Relaxed structures from a DFT study of the perfect screw dislocation in ZnSe (F-43m)

They can include metastable forms and reference structures, such as a clean host or a free molecule. Learned potentials proposed many of the starting structures, and made any amorphous part.

A clean dipole's atoms and cell (144 Se and 144 Zn atoms), relaxed in r2SCAN:
288
Lattice="21.2354 -19.6114 2.155 20.5831 19.6114 -1.9653 0 0 8.0139" pbc="T T T"
Se 12.37 9.341 -0.866
Zn 28.604 10.259 -0.68
Se 17.015 6.074 -0.559
Zn 26.279 7.003 -0.606
Zn 14.684 10.148 -0.607
Se 23.969 6.167 -0.492
Zn 19.32 6.92 -0.479
Se 19.323 9.372 -0.469
Se 26.282 9.452 -0.544
Se 14.683 12.59 -0.517
Zn 21.627 10.217 -0.447
Zn 23.919 13.51 -0.362
Se 21.616 12.668 -0.323
Zn 16.976 13.437 -0.344
Se 16.943 15.883 -0.087
Se 23.864 15.96 -0.135
Zn 19.225 16.737 -0.051
Se 1.982 -0.397 0.193
Zn 4.274 0.453 0.252
Zn 12.543 -2.884 0.475
Se 8.914 -0.361 0.454
Zn 39.141 0.374 0.465
Se 4.24 2.899 0.468
Se 36.843 -0.477 0.554
Zn 6.543 3.726 0.653
Se 6.545 6.175 0.697
Zn 34.453 3.632 0.827
Se 31.442 -3.727 0.938
Zn 32.179 0.362 0.901
Zn 8.87 6.957 0.947
Se 32.129 2.824 1.01
Se 34.43 6.092 0.96
Se 11.217 2.827 1.147
Zn 11.207 10.176 1.105
Zn 31.298 -6.122 1.197
Zn 11.192 0.386 1.217
Se 13.535 6.063 1.25
Zn 29.781 6.967 1.186
Zn 10.329 -6.057 1.251
Se 29.768 9.423 1.293
Se 8.012 -6.895 1.432
Zn 13.547 3.611 1.384
Zn 27.441 3.754 1.397
Se 27.449 6.197 1.38
Zn 15.848 6.886 1.427
Se 15.851 9.335 1.409
Se 10.333 -3.605 1.494
Se 29.793 -0.261 1.487
Se 20.492 6.121 1.531
Zn 22.797 6.967 1.516
Se 22.799 9.418 1.547
Zn 18.154 10.177 1.534
Zn 25.108 10.255 1.479
Se 18.192 2.819 1.578
Se 25.139 2.915 1.58
Zn 20.493 3.671 1.621
Se 25.097 12.707 1.616
Se 15.924 -0.491 1.703
Se 18.146 12.626 1.652
Zn 20.443 13.474 1.697
Zn 5.575 -2.799 1.768
Zn 18.215 0.371 1.788
Zn 25.14 0.474 1.772
Zn 29.639 -2.632 1.866
Se 22.86 -0.396 1.856
Se 20.396 15.922 1.926
Zn 22.686 16.774 1.902
Zn 33.448 -2.976 2.09
Se 20.666 -3.701 2.221
Zn 16.051 -2.911 2.244
Zn 22.944 -2.834 2.207
Se 5.441 -0.372 2.237
Zn 0.807 0.416 2.22
Se 27.536 -3.645 2.296
Se 40.33 -0.433 2.435
Zn 20.752 -6.147 2.496
Se 13.77 -3.748 2.488
Zn 7.724 0.477 2.459
Se 18.523 -16.784 2.622
Zn 20.829 -15.946 2.582
Se 18.452 -6.989 2.554
Se 25.421 -6.913 2.591
Zn 35.635 0.325 2.611
Se 20.818 -13.492 2.675
Zn 23.128 -12.656 2.698
Se 23.124 -10.201 2.667
Zn 18.47 -9.44 2.674
Zn 25.438 -9.373 2.75
Zn 27.749 -6.121 2.708
Se 7.718 2.916 2.673
Zn 16.167 -12.715 2.771
Se 16.159 -10.262 2.801
Zn 13.81 -6.182 2.755
Se 33.331 -0.534 2.813
Se 35.614 2.795 2.797
Se 30.107 -10.201 2.987
Se 10.041 6.118 2.99
Zn 33.268 6.931 2.992
Zn 11.503 -9.38 3.091
Zn 10.034 3.666 3.095
Zn 30.966 3.673 3.057
Se 12.37 9.341 3.141
Se 32.447 -6.999 3.23
Se 11.493 -6.925 3.204
Se 30.947 6.13 3.158
Zn 12.369 6.895 3.222
Zn 28.604 10.259 3.327
Se 12.431 -0.559 3.411
Se 14.708 2.776 3.425
Se 28.619 2.957 3.382
Se 17.015 6.074 3.448
Zn 26.279 7.003 3.401
Zn 14.684 10.148 3.4
Zn 6.83 -6.087 3.472
Zn 28.584 0.53 3.514
Se 23.969 6.167 3.515
Zn 19.32 6.92 3.528
Se 19.323 9.372 3.538
Se 26.282 9.452 3.463
Se 14.683 12.59 3.49
Zn 34.751 -6.191 3.631
Se 21.667 2.868 3.637
Zn 17.014 3.621 3.557
Zn 23.966 3.719 3.583
Zn 21.627 10.217 3.56
Zn 23.919 13.51 3.644
Se 6.762 -3.628 3.718
Zn 9.037 -2.755 3.678
Zn 14.714 0.315 3.65
Se 21.616 12.668 3.684
Zn 16.976 13.437 3.663
Se 19.399 -0.441 3.826
Se 26.314 -0.349 3.79
Zn 21.687 0.421 3.837
Se 16.943 15.883 3.92
Se 23.864 15.96 3.872
Se 34.742 -3.77 4
Zn 19.225 16.737 3.956
Zn 37.007 -2.914 4.093
Se 24.108 -3.666 4.243
Zn 19.501 -2.877 4.199
Zn 26.364 -2.768 4.248
Se 1.982 -0.397 4.2
Se 17.22 -3.737 4.269
Zn 4.274 0.453 4.259
Se 21.928 -6.952 4.519
Zn 17.283 -6.179 4.55
Zn 12.543 -2.884 4.481
Se 8.914 -0.361 4.461
Zn 39.141 0.374 4.472
Se 4.24 2.899 4.475
Se 22.003 -16.746 4.573
Zn 17.344 -15.985 4.648
Zn 24.306 -15.905 4.628
Zn 24.233 -6.116 4.561
Se 36.843 -0.477 4.561
Se 24.3 -13.453 4.707
Zn 19.645 -12.696 4.684
Se 19.64 -10.242 4.677
Zn 21.949 -9.406 4.659
Se 14.98 -7.002 4.748
Zn 6.543 3.726 4.66
Se 6.545 6.175 4.704
Se 17.334 -13.528 4.758
Zn 26.612 -12.625 4.836
Se 26.615 -10.17 4.777
Zn 14.991 -9.449 4.817
Se 28.953 -6.896 4.773
Zn 34.453 3.632 4.833
Zn 28.941 -9.359 4.95
Se 31.441 -3.726 4.945
Zn 32.179 0.362 4.908
Se 32.129 2.824 5.017
Se 34.43 6.092 4.966
Zn 8.87 6.957 4.954
Se 12.668 -10.224 5.061
Zn 11.207 10.176 5.112
Zn 31.297 -6.122 5.204
Zn 11.191 0.386 5.224
Se 11.217 2.827 5.154
Zn 29.781 6.967 5.193
Zn 10.329 -6.057 5.258
Se 13.535 6.063 5.257
Se 29.768 9.423 5.3
Se 8.012 -6.895 5.439
Zn 13.547 3.611 5.391
Zn 27.441 3.754 5.404
Se 27.449 6.197 5.387
Zn 15.848 6.886 5.434
Se 15.851 9.335 5.416
Se 10.333 -3.605 5.501
Se 29.793 -0.261 5.494
Se 20.492 6.121 5.538
Zn 22.797 6.967 5.523
Zn 18.154 10.177 5.541
Zn 25.108 10.255 5.486
Se 18.192 2.819 5.585
Se 25.139 2.915 5.587
Zn 20.493 3.671 5.628
Se 22.799 9.418 5.554
Se 25.097 12.707 5.622
Se 15.924 -0.491 5.71
Se 18.146 12.626 5.659
Zn 20.443 13.474 5.704
Zn 5.575 -2.799 5.775
Zn 18.215 0.371 5.795
Zn 25.14 0.474 5.779
Zn 29.638 -2.631 5.873
Se 22.86 -0.396 5.863
Se 20.396 15.922 5.933
Zn 22.686 16.774 5.909
Zn 33.447 -2.976 6.098
Se 20.666 -3.701 6.228
Zn 22.944 -2.834 6.214
Se 5.441 -0.372 6.244
Zn 0.807 0.416 6.227
Se 27.535 -3.645 6.302
Zn 16.051 -2.911 6.251
Se 40.33 -0.433 6.442
Zn 20.752 -6.147 6.502
Se 13.77 -3.748 6.495
Zn 7.724 0.477 6.466
Se 18.523 -16.784 6.629
Zn 20.829 -15.946 6.589
Se 18.452 -6.989 6.561
Se 25.421 -6.913 6.598
Zn 35.635 0.325 6.618
Se 20.818 -13.492 6.682
Zn 23.128 -12.656 6.705
Se 23.124 -10.201 6.674
Zn 18.47 -9.44 6.681
Zn 27.749 -6.121 6.715
Se 7.718 2.916 6.679
Zn 16.167 -12.715 6.778
Se 16.159 -10.262 6.808
Zn 25.438 -9.373 6.757
Zn 13.81 -6.182 6.762
Se 33.331 -0.534 6.82
Se 35.614 2.795 6.804
Se 30.107 -10.201 6.994
Se 10.041 6.118 6.997
Zn 33.268 6.931 6.999
Zn 11.503 -9.38 7.098
Zn 10.034 3.666 7.102
Zn 30.966 3.673 7.064
Se 32.447 -7 7.236
Se 11.493 -6.925 7.211
Se 30.947 6.13 7.165
Zn 12.369 6.895 7.229
Se 12.431 -0.559 7.418
Se 14.708 2.776 7.432
Se 28.619 2.957 7.389
Zn 6.83 -6.087 7.479
Zn 28.584 0.53 7.521
Zn 34.751 -6.191 7.638
Se 21.667 2.868 7.644
Zn 17.014 3.621 7.564
Zn 23.966 3.719 7.59
Se 6.762 -3.628 7.724
Zn 9.037 -2.755 7.684
Zn 14.714 0.315 7.657
Se 19.399 -0.441 7.833
Se 26.314 -0.349 7.797
Zn 21.687 0.421 7.844
Se 34.742 -3.77 8.007
Zn 37.007 -2.914 8.1
Zn 19.501 -2.877 8.206
Se 17.22 -3.737 8.276
Se 24.109 -3.666 8.25
Zn 26.364 -2.768 8.255
Se 21.928 -6.952 8.526
Se 22.003 -16.746 8.58
Zn 24.306 -15.905 8.635
Zn 17.283 -6.179 8.557
Zn 24.233 -6.116 8.568
Zn 17.343 -15.985 8.655
Se 24.3 -13.453 8.714
Zn 19.645 -12.696 8.691
Se 19.64 -10.242 8.684
Zn 21.949 -9.406 8.666
Se 17.334 -13.528 8.765
Zn 26.612 -12.625 8.843
Se 26.615 -10.17 8.784
Zn 14.991 -9.449 8.824
Se 14.98 -7.002 8.755
Se 28.953 -6.896 8.78
Zn 28.941 -9.359 8.957
Se 12.668 -10.224 9.068
